Relaxed surfaces of TaPt4Zn3 (P4/mmm)

Miller indices refer to the conventional cell with roughly a = 2.9 Å, c = 14.6 Å. A slab's termination, or an adsorbate's site, needn't be the most stable one. Unless it was free, the lattice is the bulk crystal's, which may come from another functional.

A (104) slab with C added as an adsorbate (CPt48Ta12Zn36), relaxed in RPBE with the first 48 atoms held:
97
Lattice="8.665 0 0 0 18.781 0 0 0 21.8958" pbc="T T F"
Zn 0 4.272 6.148
Zn 2.888 4.272 6.148
Zn 5.777 4.272 6.148
Zn 0 8.85 6.098
Zn 2.888 8.85 6.098
Zn 5.777 8.85 6.098
Pt 1.444 11.325 6.21
Pt 4.332 11.325 6.21
Pt 7.221 11.325 6.21
Zn 0 18.476 6.242
Zn 2.888 18.476 6.242
Zn 5.777 18.476 6.242
Pt 1.444 6.581 6.336
Pt 4.332 6.581 6.336
Pt 7.221 6.581 6.336
Pt 1.444 1.997 6.398
Pt 4.332 1.997 6.398
Pt 7.221 1.997 6.398
Ta 0 13.708 6.373
Ta 2.888 13.708 6.373
Ta 5.777 13.708 6.373
Pt 1.444 16.114 6.414
Pt 4.332 16.114 6.414
Pt 7.221 16.114 6.414
Pt 1.444 4.588 8.526
Pt 4.332 4.588 8.526
Pt 7.221 4.588 8.526
Zn 0 6.873 8.477
Zn 2.888 6.873 8.477
Zn 5.777 6.873 8.477
Pt 1.444 9.242 8.493
Pt 4.332 9.242 8.493
Pt 7.221 9.242 8.493
Zn 0 2.283 8.559
Zn 2.888 2.283 8.559
Zn 5.777 2.283 8.559
Ta 0 11.674 8.559
Ta 2.888 11.674 8.559
Ta 5.777 11.674 8.559
Pt 1.444 14.106 8.625
Pt 4.332 14.106 8.625
Pt 7.221 14.106 8.625
Zn 0 16.474 8.642
Zn 2.888 16.474 8.642
Zn 5.777 16.474 8.642
Pt 1.444 18.76 8.593
Pt 4.332 18.76 8.593
Pt 7.221 18.76 8.593
Zn 2.895 5.018 10.736
Zn 5.777 5.005 10.746
Zn 8.658 5.018 10.735
Pt 4.339 7.399 10.708
Pt 7.214 7.399 10.707
Zn 2.889 0.425 10.799
Zn 5.777 0.424 10.797
Zn 8.664 0.425 10.799
Pt 1.444 2.744 10.805
Pt 4.331 2.746 10.818
Pt 7.222 2.746 10.818
Pt 1.444 7.443 10.793
Ta 0.004 9.85 10.808
Ta 2.883 9.85 10.808
Ta 5.776 9.864 10.797
Pt 1.444 12.25 10.923
Pt 4.332 12.263 10.923
Pt 7.222 12.263 10.923
Zn 0.005 14.627 10.885
Zn 2.884 14.627 10.885
Zn 5.777 14.629 10.881
Pt 1.444 16.924 10.871
Pt 4.332 16.919 10.875
Pt 7.221 16.919 10.875
Pt 1.444 5.293 12.913
Pt 1.444 0.685 12.967
Pt 4.334 0.689 12.968
Pt 7.219 0.689 12.968
Pt 4.334 5.331 12.954
Pt 7.219 5.331 12.953
Ta 5.776 7.724 12.968
Pt 1.444 14.934 13.04
Pt 4.329 14.888 13.031
Pt 7.224 14.888 13.031
Ta 2.899 7.703 13.089
Ta 8.654 7.704 13.089
Pt 4.352 10.128 13.12
Pt 7.201 10.128 13.12
Zn 0.001 2.974 13.161
Zn 2.887 2.975 13.16
Zn 5.777 2.977 13.163
Pt 1.444 10.356 13.17
Zn 2.897 17.209 13.248
Zn 5.777 17.198 13.238
Zn 8.656 17.209 13.248
Zn 5.777 12.624 13.311
Zn 2.893 12.663 13.3
Zn 8.66 12.663 13.3
C 1.445 8.599 14.187

A (104) slab with O added as an adsorbate (OPt48Ta12Zn36), relaxed in RPBE with the first 48 atoms held:
97
Lattice="8.665 0 0 0 18.781 0 0 0 21.8958" pbc="T T F"
Zn 0 4.272 6.148
Zn 2.888 4.272 6.148
Zn 5.777 4.272 6.148
Zn 0 8.85 6.098
Zn 2.888 8.85 6.098
Zn 5.777 8.85 6.098
Pt 1.444 11.325 6.21
Pt 4.332 11.325 6.21
Pt 7.221 11.325 6.21
Zn 0 18.476 6.242
Zn 2.888 18.476 6.242
Zn 5.777 18.476 6.242
Pt 1.444 6.581 6.336
Pt 4.332 6.581 6.336
Pt 7.221 6.581 6.336
Pt 1.444 1.997 6.398
Pt 4.332 1.997 6.398
Pt 7.221 1.997 6.398
Ta 0 13.708 6.373
Ta 2.888 13.708 6.373
Ta 5.777 13.708 6.373
Pt 1.444 16.114 6.414
Pt 4.332 16.114 6.414
Pt 7.221 16.114 6.414
Pt 1.444 4.588 8.526
Pt 4.332 4.588 8.526
Pt 7.221 4.588 8.526
Zn 0 6.873 8.477
Zn 2.888 6.873 8.477
Zn 5.777 6.873 8.477
Pt 1.444 9.242 8.493
Pt 4.332 9.242 8.493
Pt 7.221 9.242 8.493
Zn 0 2.283 8.559
Zn 2.888 2.283 8.559
Zn 5.777 2.283 8.559
Ta 0 11.674 8.559
Ta 2.888 11.674 8.559
Ta 5.777 11.674 8.559
Pt 1.444 14.106 8.625
Pt 4.332 14.106 8.625
Pt 7.221 14.106 8.625
Zn 0 16.474 8.642
Zn 2.888 16.474 8.642
Zn 5.777 16.474 8.642
Pt 1.444 18.76 8.593
Pt 4.332 18.76 8.593
Pt 7.221 18.76 8.593
Zn 2.911 5.022 10.706
Zn 5.777 5.03 10.737
Zn 8.643 5.022 10.706
Zn 0 0.432 10.801
Zn 2.889 0.432 10.801
Zn 5.777 0.428 10.798
Pt 1.444 2.737 10.79
Pt 4.338 2.751 10.804
Pt 7.216 2.751 10.804
Pt 1.445 7.43 10.808
Pt 4.31 7.431 10.776
Pt 7.246 7.431 10.776
Ta 0.007 9.864 10.798
Ta 2.881 9.865 10.798
Ta 5.777 9.864 10.794
Pt 1.444 12.293 10.891
Pt 4.334 12.274 10.917
Pt 7.219 12.274 10.917
Zn 2.891 14.637 10.887
Zn 5.777 14.636 10.884
Zn 8.663 14.637 10.887
Pt 1.444 16.928 10.872
Pt 4.333 16.927 10.873
Pt 7.221 16.927 10.873
Pt 1.445 5.252 12.816
Pt 4.331 5.417 12.938
Pt 7.225 5.417 12.938
Pt 1.444 0.725 12.967
Pt 4.336 0.735 12.967
Pt 7.217 0.735 12.967
Ta 5.779 7.766 12.996
Pt 1.444 14.95 13.035
Pt 4.334 14.935 13.037
Pt 7.219 14.935 13.037
Zn 2.902 3.018 13.142
Zn 8.652 3.018 13.143
Zn 5.777 3.068 13.148
Pt 4.335 10.163 13.137
Pt 7.221 10.16 13.138
Pt 1.445 10.341 13.09
Ta 0.073 7.822 13.203
Ta 2.824 7.824 13.201
Zn 2.894 17.247 13.243
Zn 5.777 17.247 13.24
Zn 8.66 17.247 13.243
Zn 2.892 12.697 13.301
Zn 5.776 12.673 13.284
Zn 8.661 12.696 13.301
O 1.449 7.651 14.595

A (104) slab with O added as an adsorbate (OPt48Ta12Zn36), relaxed in RPBE with the first 48 atoms held:
97
Lattice="8.665 0 0 0 18.781 0 0 0 21.8958" pbc="T T F"
Zn 0 4.272 6.148
Zn 2.888 4.272 6.148
Zn 5.777 4.272 6.148
Zn 0 8.85 6.098
Zn 2.888 8.85 6.098
Zn 5.777 8.85 6.098
Pt 1.444 11.325 6.21
Pt 4.332 11.325 6.21
Pt 7.221 11.325 6.21
Zn 0 18.476 6.242
Zn 2.888 18.476 6.242
Zn 5.777 18.476 6.242
Pt 1.444 6.581 6.336
Pt 4.332 6.581 6.336
Pt 7.221 6.581 6.336
Pt 1.444 1.997 6.398
Pt 4.332 1.997 6.398
Pt 7.221 1.997 6.398
Ta 0 13.708 6.373
Ta 2.888 13.708 6.373
Ta 5.777 13.708 6.373
Pt 1.444 16.114 6.414
Pt 4.332 16.114 6.414
Pt 7.221 16.114 6.414
Pt 1.444 4.588 8.526
Pt 4.332 4.588 8.526
Pt 7.221 4.588 8.526
Zn 0 6.873 8.477
Zn 2.888 6.873 8.477
Zn 5.777 6.873 8.477
Pt 1.444 9.242 8.493
Pt 4.332 9.242 8.493
Pt 7.221 9.242 8.493
Zn 0 2.283 8.559
Zn 2.888 2.283 8.559
Zn 5.777 2.283 8.559
Ta 0 11.674 8.559
Ta 2.888 11.674 8.559
Ta 5.777 11.674 8.559
Pt 1.444 14.106 8.625
Pt 4.332 14.106 8.625
Pt 7.221 14.106 8.625
Zn 0 16.474 8.642
Zn 2.888 16.474 8.642
Zn 5.777 16.474 8.642
Pt 1.444 18.76 8.593
Pt 4.332 18.76 8.593
Pt 7.221 18.76 8.593
Zn 0 5.018 10.717
Zn 2.898 5.019 10.732
Zn 5.767 5.019 10.732
Pt 4.332 7.413 10.716
Zn 0 0.428 10.802
Zn 2.887 0.426 10.801
Zn 5.778 0.426 10.801
Pt 1.446 2.748 10.807
Pt 4.332 2.747 10.815
Pt 7.219 2.748 10.807
Pt 1.41 7.416 10.765
Pt 7.255 7.416 10.765
Ta 0 9.847 10.822
Ta 2.884 9.86 10.8
Ta 5.78 9.86 10.8
Pt 1.443 12.269 10.912
Pt 4.332 12.265 10.911
Pt 7.222 12.269 10.912
Zn 0 14.632 10.882
Zn 2.889 14.629 10.882
Zn 5.776 14.629 10.882
Pt 1.445 16.92 10.875
Pt 4.332 16.922 10.875
Pt 7.22 16.92 10.875
Pt 1.44 5.366 12.898
Pt 4.332 5.38 12.949
Pt 7.225 5.366 12.898
Pt 1.444 0.718 12.969
Pt 4.332 0.726 12.968
Pt 7.22 0.718 12.969
Ta 2.901 7.762 12.973
Ta 5.764 7.762 12.973
Pt 1.447 14.919 13.03
Pt 4.332 14.926 13.033
Pt 7.218 14.919 13.03
Zn 0 3.015 13.145
Pt 1.436 10.157 13.137
Pt 4.332 10.154 13.14
Pt 7.229 10.157 13.137
Zn 2.881 3.028 13.154
Zn 5.784 3.028 13.154
Zn 0 17.23 13.24
Zn 2.889 17.235 13.244
Zn 5.776 17.235 13.244
Zn 0 12.664 13.275
Zn 2.891 12.658 13.275
Zn 5.774 12.658 13.275
Ta 0 7.737 13.563
O 0 7.621 15.307

A (001) slab with C added as an adsorbate (CPt24Ta6Zn18), relaxed in RPBE with the first 21 atoms held:
49
Lattice="2.8883 5.7766 0 -5.7766 5.7766 0 0 0 29.707" pbc="T T F"
Zn -2.888 2.888 6.403
Zn 0 2.888 6.403
Zn -2.888 8.665 6.403
Pt -4.332 4.349 8.125
Pt -1.444 4.349 8.125
Pt 1.444 4.349 8.125
Pt -4.332 7.204 8.125
Pt -1.444 7.204 8.125
Pt 1.444 7.204 8.125
Ta 0 0 10.035
Ta -2.888 2.888 10.035
Ta 0 2.888 10.035
Ta -2.888 5.777 10.035
Ta 0 5.777 10.035
Ta -2.888 8.665 10.035
Pt -1.444 1.444 11.993
Pt -4.332 4.332 11.993
Pt -1.444 4.332 11.993
Pt 1.444 4.332 11.993
Pt -4.332 7.221 11.993
Pt -1.444 7.221 11.993
Zn 0 0 13.853
Zn -2.888 2.888 13.862
Zn 0.002 2.888 13.86
Zn -2.896 5.77 13.859
Zn 0.008 5.783 13.859
Zn -2.891 8.665 13.86
Pt -1.427 1.435 15.637
Pt -1.428 4.348 15.639
Pt 1.445 4.335 15.643
Pt -4.333 7.218 15.643
Pt -1.461 7.205 15.639
Pt -1.461 10.118 15.637
Zn -2.888 2.888 17.277
Zn 0 0 17.459
Zn -0.003 2.907 17.463
Zn -2.896 5.779 17.467
Zn 0.007 5.774 17.467
Zn -2.886 8.646 17.463
Pt 1.474 4.309 19.227
Pt -4.362 7.244 19.227
Pt -1.442 1.511 19.346
Pt -1.446 10.042 19.346
Pt -1.479 4.339 19.393
Pt -1.41 7.214 19.393
C -2.888 2.888 19.682
Zn 0 0 20.931
Zn 0.113 5.613 20.97
Zn -3.001 5.94 20.97

A (001) slab with C added as an adsorbate (CPt24Ta6Zn18), relaxed in RPBE with the first 27 atoms held:
49
Lattice="2.8883 5.7766 0 -5.7766 5.7766 0 0 0 29.707" pbc="T T F"
Zn 0 0 6.488
Zn -2.888 5.777 6.488
Zn 0 5.777 6.488
Pt -1.444 1.505 8.008
Pt -1.444 4.272 8.008
Pt 1.444 4.272 8.008
Pt -4.332 7.281 8.008
Pt -1.444 7.281 8.008
Pt -1.444 10.048 8.008
Zn 0 0 9.768
Zn -2.888 2.888 9.768
Zn 0 2.888 9.768
Zn -2.888 5.777 9.768
Zn 0 5.777 9.768
Zn -2.888 8.665 9.768
Pt -1.444 1.444 11.564
Pt -4.332 4.332 11.564
Pt -1.444 4.332 11.564
Pt 1.444 4.332 11.564
Pt -4.332 7.221 11.564
Pt -1.444 7.221 11.564
Zn 0 0 13.336
Zn -2.888 2.888 13.336
Zn 0 2.888 13.336
Zn -2.888 5.777 13.336
Zn 0 5.777 13.336
Zn -2.888 8.665 13.336
Pt -4.326 4.336 15.215
Pt -1.445 4.345 15.22
Pt 1.435 4.333 15.218
Pt -4.321 7.221 15.218
Pt -1.441 7.209 15.22
Pt 1.44 7.219 15.216
Ta -2.887 2.889 17.14
Ta -0.002 2.896 17.145
Ta -5.775 5.777 17.145
Ta -2.883 8.659 17.145
Ta -2.882 5.776 17.205
Ta -0.003 5.778 17.205
Pt -1.452 4.315 19.09
Pt -1.432 7.239 19.09
Pt -4.297 4.342 19.211
Pt 1.43 4.307 19.195
Pt -4.314 7.248 19.195
Pt 1.412 7.213 19.21
C -5.775 5.778 19.31
Zn -2.886 2.889 20.922
Zn -0.05 3.026 20.948
Zn -2.834 8.529 20.948

A (001) slab with O added as an adsorbate (OPt24Ta6Zn18), relaxed in RPBE with the first 27 atoms held:
49
Lattice="2.8883 5.7766 0 -5.7766 5.7766 0 0 0 29.707" pbc="T T F"
Zn 0 0 6.488
Zn -2.888 5.777 6.488
Zn 0 5.777 6.488
Pt -1.444 1.505 8.008
Pt -1.444 4.272 8.008
Pt 1.444 4.272 8.008
Pt -4.332 7.281 8.008
Pt -1.444 7.281 8.008
Pt -1.444 10.048 8.008
Zn 0 0 9.768
Zn -2.888 2.888 9.768
Zn 0 2.888 9.768
Zn -2.888 5.777 9.768
Zn 0 5.777 9.768
Zn -2.888 8.665 9.768
Pt -1.444 1.444 11.564
Pt -4.332 4.332 11.564
Pt -1.444 4.332 11.564
Pt 1.444 4.332 11.564
Pt -4.332 7.221 11.564
Pt -1.444 7.221 11.564
Zn 0 0 13.336
Zn -2.888 2.888 13.336
Zn 0 2.888 13.336
Zn -2.888 5.777 13.336
Zn 0 5.777 13.336
Zn -2.888 8.665 13.336
Pt -1.444 1.443 15.201
Pt -4.333 4.332 15.201
Pt -1.446 4.337 15.21
Pt 1.444 4.336 15.224
Pt -4.332 7.216 15.224
Pt -1.442 7.216 15.209
Ta -2.888 2.888 17.145
Ta 0.001 2.89 17.168
Ta -2.882 5.773 17.187
Ta -0.005 5.78 17.187
Ta 2.887 5.776 17.165
Ta -2.89 8.663 17.167
Pt -1.422 1.443 19.06
Pt -1.423 4.329 19.074
Pt 1.445 4.337 19.065
Pt -4.333 7.214 19.064
Pt -1.466 7.224 19.074
Pt -1.466 10.11 19.059
Zn 0 8.663 20.783
Zn -0.158 2.893 20.966
Zn -2.73 8.656 20.966
O 1.444 2.903 21.893

A (001) slab with O added as an adsorbate (OPt24Ta6Zn18), relaxed in RPBE with the first 21 atoms held:
49
Lattice="2.8883 5.7766 0 -5.7766 5.7766 0 0 0 29.707" pbc="T T F"
Zn -2.888 2.888 6.403
Zn 0 2.888 6.403
Zn -2.888 8.665 6.403
Pt -4.332 4.349 8.125
Pt -1.444 4.349 8.125
Pt 1.444 4.349 8.125
Pt -4.332 7.204 8.125
Pt -1.444 7.204 8.125
Pt 1.444 7.204 8.125
Ta 0 0 10.035
Ta -2.888 2.888 10.035
Ta 0 2.888 10.035
Ta -2.888 5.777 10.035
Ta 0 5.777 10.035
Ta -2.888 8.665 10.035
Pt -1.444 1.444 11.993
Pt -4.332 4.332 11.993
Pt -1.444 4.332 11.993
Pt 1.444 4.332 11.993
Pt -4.332 7.221 11.993
Pt -1.444 7.221 11.993
Zn -2.879 2.886 13.868
Zn -0.01 2.89 13.868
Zn -2.879 5.775 13.863
Zn 0 5.777 13.862
Zn 2.879 5.779 13.863
Zn -2.888 8.665 13.864
Pt -4.327 4.338 15.601
Pt 1.438 4.343 15.637
Pt -4.338 7.215 15.601
Pt -1.438 7.211 15.637
Pt -1.44 4.341 15.652
Pt 1.44 7.212 15.652
Zn -0.006 2.917 17.435
Zn 0.006 8.636 17.435
Zn -2.888 8.665 17.388
Zn -2.874 5.776 17.457
Zn 0 5.777 17.533
Zn 2.874 5.777 17.457
Pt -4.332 7.274 19.088
Pt -1.445 10.056 19.088
Pt 1.498 4.282 19.242
Pt -1.498 7.272 19.242
Pt -1.391 1.511 19.25
Pt -1.497 4.266 19.25
Zn 0 5.777 20.69
Zn -5.747 5.778 20.9
Zn -2.918 5.775 20.9
O -4.332 5.777 22.099
